Relaxed surfaces of HgCd2SSe2 (Imm2)

Miller indices refer to the conventional cell with roughly a = 4.3 Å, b = 12.8 Å, c = 6.0 Å. A slab's termination, or an adsorbate's site, needn't be the most stable one. Unless it was free, the lattice is the bulk crystal's, which may come from another functional.

A (100) slab (10 Cd, 5 Hg, 5 S and 10 Se atoms), relaxed in r2SCAN+rVV10:
30
Lattice="6.018 0 0 0 12.801 0 0 0 22.9213" pbc="T T F"
Se 1.607 2.112 6.972
Se 1.607 10.689 6.972
S 1.557 6.401 7.056
Cd 0.423 4.29 7.666
Cd 0.423 8.511 7.666
Hg 0.332 0 7.774
Cd 2.977 2.078 9.215
Hg 2.823 6.401 9.231
Cd 2.977 10.723 9.215
Se 4.462 4.272 9.336
Se 4.462 8.529 9.336
S 4.437 0 9.38
Hg 5.958 0 11.461
Se 1.521 2.146 11.461
Cd 0.003 4.329 11.461
S 1.487 6.401 11.461
Cd 0.003 8.472 11.461
Se 1.521 10.655 11.461
S 4.437 0 13.541
Se 4.462 4.272 13.586
Se 4.462 8.529 13.586
Cd 2.977 2.078 13.707
Hg 2.823 6.401 13.69
Cd 2.977 10.723 13.707
Hg 0.332 0 15.147
Cd 0.423 4.29 15.255
Cd 0.423 8.511 15.255
Se 1.607 2.112 15.95
S 1.557 6.401 15.865
Se 1.607 10.689 15.95

A (010) slab (4 Cd, 2 Hg, 2 S and 4 Se atoms), relaxed in r2SCAN+rVV10 with the first 4 atoms held:
12
Lattice="4.2706 0 0 0 6.018 0 0 0 25.1157" pbc="T T F"
Cd 0 0.105 11.525
Se 2.135 4.582 11.454
S 0 1.565 13.591
Hg 2.135 2.999 13.591
S 2.135 4.514 7.066
Hg 0 5.596 7.696
Cd 2.135 3.155 9.193
Se 0 1.616 9.352
Se 2.135 4.661 15.668
Cd 0 0.206 15.765
Cd 2.135 2.727 17.383
Se 0 1.469 18.067

A (132) slab (10 Cd, 5 Hg, 5 S and 10 Se atoms), relaxed in r2SCAN+rVV10 with the first 6 atoms held:
30
Lattice="7.3878 0 0 -0.0176 10.4484 0 0 0 23.0199" pbc="T T F"
Se 7.363 2.585 11.509
Se 2.428 6.068 11.507
Hg 4.923 6.984 11.452
S 4.89 9.556 11.502
Cd 7.274 10.4 11.5
Cd 2.479 3.435 11.568
Se 2.35 6.094 7.029
S 7.326 2.654 7.097
Se 4.758 9.567 7.061
Hg 6.97 0.284 7.717
Cd 2.11 3.639 7.757
Cd 4.597 7.094 7.797
Hg 6.242 3.481 9.217
Cd 1.196 6.877 9.255
Se 3.738 2.538 9.425
S 6.175 6.052 9.401
Se 1.197 9.518 9.39
Cd 3.715 10.336 9.352
S 3.718 2.543 13.599
Se 6.168 6.046 13.616
Se 1.243 9.545 13.609
Cd 6.112 3.398 13.729
Hg 3.808 10.396 13.72
Cd 1.272 6.91 13.773
Hg 2.129 3.676 15.18
Cd 7.064 0.214 15.309
Cd 4.53 7.168 15.27
S 2.404 6.063 15.847
Se 7.274 2.689 15.989
Se 4.786 9.623 16.025

A (130) slab (20 Cd, 10 Hg, 10 S and 20 Se atoms), relaxed in r2SCAN+rVV10:
60
Lattice="6.018 0 0 0 18.1111 0 0 0 29.569" pbc="T T F"
Cd 0.118 15.129 8.492
Hg 0.046 2.969 8.552
Se 1.77 4.701 8.624
Se 4.359 7.299 8.644
Cd 0.038 9.062 8.564
Se 4.393 13.41 8.633
Se 1.83 16.882 8.646
S 4.417 1.323 8.766
S 1.701 10.703 8.756
Cd 3.09 2.981 10.214
Hg 3.034 9.024 10.235
Cd 0.088 12.077 10.201
Cd 3.125 15.152 10.233
Cd 0.091 6.039 10.253
Hg 0.039 18.057 10.28
S 1.518 7.545 11.741
Se 1.556 13.645 11.747
Se 1.556 1.542 11.805
Se 4.591 4.51 11.784
Se 4.603 10.543 11.766
S 4.595 16.554 11.767
Hg 2.977 6.058 13.225
Cd 3.14 18.065 13.178
Cd 0.104 8.99 13.262
Cd 3.09 12.119 13.258
Cd 0.095 3.074 13.383
Hg 5.998 15.084 13.354
Se 4.593 1.466 14.796
S 1.553 4.573 14.796
Se 4.571 7.517 14.795
Se 1.562 10.586 14.774
S 4.562 13.53 14.773
Se 1.584 16.638 14.773
Hg 2.989 3.019 16.215
Cd 3.104 15.03 16.186
Cd 0.081 5.984 16.311
Cd 3.113 9.114 16.307
Hg 5.986 12.046 16.344
Cd 0.131 0.039 16.391
S 1.586 1.549 17.802
Se 4.565 4.458 17.822
Se 1.594 7.56 17.803
S 4.527 10.559 17.828
Se 1.582 13.594 17.785
Se 4.565 16.562 17.764
Hg 3.048 0.046 19.289
Cd 0.116 2.951 19.336
Hg 0.025 9.079 19.334
Cd 3.1 12.064 19.316
Cd 3.097 6.026 19.368
Cd 0.081 15.122 19.355
S 4.71 7.4 20.813
S 1.408 16.781 20.803
Se 4.839 1.221 20.923
Se 1.384 4.694 20.936
Se 1.349 10.805 20.925
Se 4.779 13.403 20.945
Cd 3.047 9.041 21.005
Hg 3.055 15.134 21.017
Cd 3.127 2.975 21.077

A (010) slab (4 Cd, 2 Hg, 2 S and 4 Se atoms), relaxed in r2SCAN+rVV10:
12
Lattice="4.2706 0 0 0 6.018 0 0 0 25.0527" pbc="T T F"
Se 0 1.571 6.957
Cd 2.135 2.75 7.821
Hg 0 0.086 9.109
S 2.135 4.662 9.406
Se 0 1.651 11.354
Cd 2.135 3.211 11.52
Cd 0 0.202 13.533
Se 2.135 4.66 13.699
S 0 1.653 15.647
Hg 2.135 3.095 15.944
Cd 0 5.759 17.232
Se 2.135 4.58 18.096

A (010) slab (6 Cd, 3 Hg, 3 S and 6 Se atoms), relaxed in r2SCAN+rVV10 with the first 6 atoms held:
18
Lattice="4.2706 0 0 0 6.018 0 0 0 31.5162" pbc="T T F"
S 0 1.565 13.591
Hg 2.135 2.999 13.591
Cd 0 0.105 15.656
Se 2.135 4.582 15.727
Se 0 1.573 17.855
Cd 2.135 3.114 17.926
S 2.135 4.47 7.055
Hg 0 5.553 7.698
Cd 2.135 3.094 9.166
Se 0 1.563 9.36
Se 2.135 4.546 11.423
Cd 0 0.074 11.56
Hg 0 5.955 19.929
S 2.135 4.527 20.034
Se 0 1.586 22.048
Cd 2.135 3.137 22.203
Cd 0 5.681 23.772
Se 2.135 4.433 24.481

A (100) slab (16 Cd, 8 Hg, 8 S and 16 Se atoms), relaxed in r2SCAN+rVV10 with the first 12 atoms held:
48
Lattice="6.018 0 0 0 12.801 0 0 0 29.3272" pbc="T T F"
S 4.574 0 13.596
Cd 3.114 2.065 13.596
Se 4.582 4.264 13.596
Hg 2.999 6.401 13.596
Se 4.582 8.537 13.596
Cd 3.114 10.736 13.596
Hg 6.008 0 15.731
Se 1.573 2.136 15.731
Cd 0.105 4.335 15.731
S 1.565 6.401 15.731
Cd 0.105 8.466 15.731
Se 1.573 10.665 15.731
Se 1.715 2.107 6.953
Se 1.715 10.694 6.953
S 1.658 6.401 7.061
Cd 0.543 4.282 7.686
Cd 0.543 8.519 7.686
Hg 0.442 0 7.792
Cd 3.117 2.065 9.169
Hg 2.992 6.401 9.189
Cd 3.117 10.736 9.169
S 4.575 0 9.423
Se 4.591 4.262 9.367
Se 4.591 8.539 9.367
Se 1.633 2.145 11.406
S 1.612 6.401 11.431
Se 1.633 10.656 11.406
Cd 0.144 4.336 11.503
Cd 0.144 8.465 11.503
Hg 0.076 0 11.553
Cd 3.153 2.064 17.824
Hg 3.085 6.401 17.774
Cd 3.153 10.737 17.824
S 4.621 0 17.896
Se 4.642 4.256 17.922
Se 4.642 8.545 17.922
S 1.566 6.401 19.905
Se 1.582 2.139 19.96
Se 1.582 10.662 19.96
Hg 6.001 0 20.139
Cd 0.108 4.336 20.158
Cd 0.108 8.465 20.158
Hg 3.451 6.401 21.535
Cd 3.552 2.119 21.641
Cd 3.552 10.682 21.641
S 4.667 0 22.266
Se 4.724 4.293 22.374
Se 4.724 8.508 22.374

A (132) slab (16 Cd, 8 Hg, 8 S and 16 Se atoms), relaxed in r2SCAN+rVV10 with the first 14 atoms held:
48
Lattice="7.3878 0 0 -0.0176 10.4484 0 0 0 29.4131" pbc="T T F"
Cd 2.479 3.435 11.568
Hg 3.707 0.025 13.583
S 3.674 2.596 13.633
Cd 6.057 3.441 13.631
Se 6.129 6.074 13.64
Se 1.193 9.557 13.638
Cd 1.244 6.924 13.699
Hg 2.472 3.514 15.714
Se 7.365 2.597 15.769
S 2.439 6.085 15.764
Cd 4.823 6.93 15.762
Se 4.895 9.563 15.771
Cd 0.01 10.413 15.83
Hg 1.238 7.003 17.845
Se 2.316 6.119 7.016
Se 4.753 9.572 7.03
S 7.302 2.682 7.092
Hg 6.947 0.312 7.717
Cd 2.085 3.669 7.765
Cd 4.558 7.113 7.815
Hg 6.23 3.539 9.202
Cd 1.126 6.917 9.213
Cd 3.684 10.363 9.296
Se 3.728 2.561 9.415
S 6.12 6.092 9.445
Se 1.167 9.553 9.402
Se 7.348 2.609 11.485
Se 2.375 6.08 11.455
Hg 4.85 7.032 11.538
S 4.853 9.594 11.455
Cd 7.253 10.418 11.533
Cd 3.58 0.002 17.847
Cd 6.159 3.468 17.924
Se 6.112 6.11 17.931
S 1.18 9.585 17.931
Se 3.64 2.638 17.955
S -0.004 2.587 19.979
Se 2.462 6.09 20.026
Se 4.919 9.589 19.971
Hg 0.088 10.444 20.14
Cd 2.378 3.448 20.174
Cd 4.956 6.956 20.188
Hg 5.804 3.719 21.569
Cd 3.365 0.255 21.683
Cd 0.815 7.216 21.672
S 6.084 6.102 22.259
Se 3.573 2.721 22.405
Se 1.091 9.668 22.431
